Hf2AgN (P63/mmc)

This crystal was built from Hf2AuN (P63/mmc; itself a constructed crystal) by replacing Au by Ag.

Structure relaxed by r2SCAN in our DFT code. Also run on that structure: LDA (GPAW). Relaxed separately: PBEsol (our DFT code) and the machine-learned potential PET-MAD-S 1.6.

Computing times, on virtual CPUs of a shared AMD EPYC server
Method | k-points | One run
r2SCAN (our DFT code) | 13×13×3 | 50 s on 1 CPU
PBEsol (our DFT code) | 13×13×3 | 25 s on 1 CPU
LDA (GPAW) | 13×13×3 | not given
r2SCAN+rVV10 (VASP) | 13×13×3 | not given
HSE03+SOC (our DFT code) | 11×11×3 | 2.3 min on 16 CPUs
PET-MAD-S 1.6 | n/a | under 1 s on 1 CPU
One run is the wall time to compute the 8-atom cell from scratch, at fixed geometry with those k-points, plus any analysis of its bands, orbitals and charges, which differs between methods.

r2SCAN: This metal's shear constants change too much with the k-mesh or smearing to give. The density of states is a broadened average over interpolated bands, and can be 20% or more from the value at the Fermi level itself.

Hexagonal, P63/mmc (No. 194), with a = 3.214 Å, c = 14.365 Å
N 2a (0, 0, 0)
Hf 4f (2/3, 1/3, 0.0868)
Ag 2c (1/3, 2/3, 1/4)

Property | r2SCAN | PBEsol | PET-MAD-S 1.6 | LDA
Formation energy (eV/atom) | −0.927 | −0.944 | −0.921 | n/a
Volume per atom (Å³) | 16.06 | 15.70 | 16.04 | n/a
Bulk modulus (GPa) | 155 | 160 | 142 | n/a
Density of states at E_F (states/eV per atom) | 0.34 | 0.43 | n/a | 0.45
Highest phonon at Γ (cm⁻¹) | n/a | 538 | 522 | n/a

It has no band gap in r2SCAN, and the states at the Fermi level are mainly Hf d. It has none in HSE03+SOC either.

At 0 K, PBEsol finds no imaginary vibration at the zone centre.